Relaxed surfaces of TiTa3B4 (Pmm2)

Miller indices refer to the conventional cell with roughly a = 3.1 Å, b = 3.3 Å, c = 8.7 Å. A slab's termination, or an adsorbate's site, needn't be the most stable one. Unless it was free, the lattice is the bulk crystal's, which may come from another functional.

A (111) slab (16 B, 12 Ta and 4 Ti atoms), relaxed in RPBE with the first 16 atoms held:
32
Lattice="4.5595 0 0 2.1767 9.0182 0 0 0 22.3638" pbc="T T F"
B 1.214 1.485 6.289
B 4.59 5.958 6.271
Ta 3.477 2.121 6.427
Ta 2.287 6.626 6.446
B 3.501 4.62 6.822
Ta 1.219 3.926 6.904
Ti 4.551 8.438 6.885
B 0.115 0.15 6.973
B 3.574 0.828 8.404
B 2.383 5.392 8.418
Ta 1.295 1.565 8.596
Ta 4.663 6.129 8.61
Ta 3.574 3.356 9.064
Ti 2.383 7.87 9.065
B 4.663 8.577 9.249
B 1.295 4.096 9.257
B 1.392 0.256 10.618
B 4.75 4.813 10.635
Ta 3.671 1.003 10.826
Ta 2.478 5.549 10.842
Ta 1.382 2.783 11.246
Ti 4.759 7.294 11.244
B 3.664 3.509 11.455
B 2.478 8.016 11.452
B 5.939 8.722 12.937
Ta 1.485 0.441 12.964
B 2.559 4.222 12.962
Ta 4.848 4.975 12.974
Ta 3.765 2.247 13.44
Ti 2.584 6.779 13.459
B 4.831 7.416 13.524
B 1.459 2.905 13.588

A (111) slab with O added as an adsorbate (32 B, 1 O, 24 Ta and 8 Ti atoms), relaxed in RPBE with the first 32 atoms held:
65
Lattice="9.1191 0 0 2.1767 9.0182 0 0 0 22.3638" pbc="T T F"
B 1.214 1.485 6.289
B 5.773 1.485 6.289
B 4.59 5.958 6.271
B 9.15 5.958 6.271
Ta 3.477 2.121 6.427
Ta 8.036 2.121 6.427
Ta 2.287 6.626 6.446
Ta 6.846 6.626 6.446
B 3.501 4.62 6.822
B 8.06 4.62 6.822
Ta 1.219 3.926 6.904
Ta 5.779 3.926 6.904
Ti 4.551 8.438 6.885
Ti 9.111 8.438 6.885
B 0.115 0.15 6.973
B 4.675 0.15 6.973
B 3.574 0.828 8.404
B 8.134 0.828 8.404
B 2.383 5.392 8.418
B 6.942 5.392 8.418
Ta 1.295 1.565 8.596
Ta 5.854 1.565 8.596
Ta 4.663 6.129 8.61
Ta 9.222 6.129 8.61
Ta 3.574 3.356 9.064
Ta 8.134 3.356 9.064
Ti 2.383 7.87 9.065
Ti 6.942 7.87 9.065
B 4.663 8.577 9.249
B 9.222 8.577 9.249
B 1.295 4.096 9.257
B 5.854 4.096 9.257
B 1.389 0.257 10.608
B 5.957 0.257 10.611
B 4.749 4.808 10.648
B 9.308 4.819 10.635
Ta 3.668 1.001 10.823
Ta 8.233 1.003 10.817
Ta 2.482 5.552 10.843
Ta 7.033 5.551 10.849
Ta 1.383 2.789 11.246
Ta 5.945 2.773 11.24
Ti 9.313 7.293 11.243
Ti 4.756 7.303 11.256
B 7.041 8.027 11.442
B 3.666 3.5 11.45
B 8.221 3.508 11.458
B 2.477 8.015 11.451
B 7.136 4.173 12.898
B 10.503 8.722 12.926
B 5.973 8.777 12.911
Ta 6.054 0.444 12.957
Ta 1.475 0.452 12.955
B 2.572 4.227 12.952
Ta 4.871 4.947 13.025
Ta 9.409 4.978 12.98
Ta 3.769 2.239 13.436
Ta 8.335 2.234 13.439
Ti 2.542 6.784 13.459
Ti 7.147 6.812 13.454
B 9.409 7.399 13.517
B 1.473 2.892 13.588
B 6.032 2.862 13.571
B 4.849 7.546 13.635
O 5.341 6.44 14.455

A (111) slab with O added as an adsorbate (32 B, 1 O, 24 Ta and 8 Ti atoms), relaxed in RPBE with the first 32 atoms held:
65
Lattice="9.1191 0 0 2.1767 9.0182 0 0 0 22.3638" pbc="T T F"
B 1.472 2.905 6.268
B 6.031 2.905 6.268
B 4.839 7.414 6.331
B 9.399 7.414 6.331
Ta 3.777 2.244 6.427
Ta 8.336 2.244 6.427
Ti 2.593 6.776 6.405
Ti 7.152 6.776 6.405
Ta 1.492 0.439 6.903
Ta 6.052 0.439 6.903
B 2.572 4.226 6.907
B 7.132 4.226 6.907
Ta 4.86 4.976 6.89
Ta 9.42 4.976 6.89
B 5.948 8.724 6.927
B 10.507 8.724 6.927
B 3.677 3.52 8.404
B 8.237 3.52 8.404
B 2.486 8.002 8.411
B 7.045 8.002 8.411
Ta 1.398 2.781 8.597
Ta 5.957 2.781 8.597
Ti 4.766 7.294 8.595
Ti 9.325 7.294 8.595
Ta 2.486 5.553 9.05
Ta 7.045 5.553 9.05
Ta 3.677 0.99 9.064
Ta 8.237 0.99 9.064
B 4.766 4.817 9.242
B 9.325 4.817 9.242
B 1.398 0.253 9.257
B 5.957 0.253 9.257
B 1.312 4.099 10.617
B 5.872 4.1 10.619
B 4.669 8.571 10.64
B 9.228 8.572 10.621
Ta 3.586 3.362 10.817
Ta 8.143 3.358 10.827
Ti 2.384 7.848 10.827
Ti 6.943 7.853 10.826
Ta 5.866 1.574 11.241
Ta 4.669 6.114 11.242
Ta 9.229 6.116 11.237
Ta 1.319 1.56 11.27
B 2.384 5.413 11.412
B 6.942 5.41 11.418
B 3.584 0.824 11.483
B 8.152 0.821 11.47
B 4.723 0.155 12.845
B 0.078 0.137 12.853
Ta 5.803 3.943 12.971
Ta 1.233 3.953 12.961
Ti 9.115 8.438 12.975
B 3.534 4.597 13.091
B 8.084 4.613 13.088
Ti 4.577 8.444 13.055
Ta 3.493 2.119 13.438
Ta 8.022 2.13 13.426
Ta 2.305 6.619 13.405
Ta 6.869 6.616 13.413
B 5.778 1.51 13.556
B 4.602 5.976 13.589
B 9.17 5.955 13.591
B 1.148 1.472 13.683
O 2.209 0.907 14.527
